Relaxed crystal structures

GaAl2P3 (Pmn21), relaxed in r2SCAN:
{"group": "Pmn2_1", "cell": {"a": 3.868, "b": 11.61, "c": 5.468}, "sites": [["Ga", "2a", 0, 0.0827, 0], ["Al", "2a", 0, 0.4163, 0.0003], ["Al", "2a", 0, 0.7505, 0.0004], ["P", "2a", 0, 0.2495, 0.7504], ["P", "2a", 0, 0.5834, 0.7507], ["P", "2a", 0, 0.9169, 0.7495]]}
